Relaxed surfaces of RuBr2 (P-3m1)

Miller indices refer to the conventional cell with roughly a = 3.7 Å, c = 6.0 Å. A slab's termination, or an adsorbate's site, needn't be the most stable one. Unless it was free, the lattice is the bulk crystal's, which may come from another functional.

A (0001) slab (6 Br and 3 Ru atoms), relaxed in r2SCAN+rVV10:
9
Lattice="3.7345 0 0 -1.8673 3.2342 0 0 0 28.5272" pbc="T T F"
Br 1.867 1.078 7.193
Ru 0 0 8.542
Br 0 2.156 9.867
Br 1.867 1.078 12.93
Ru 0 0 14.264
Br 0 2.156 15.597
Br 1.867 1.078 18.66
Ru 0 0 19.985
Br 0 2.156 21.334
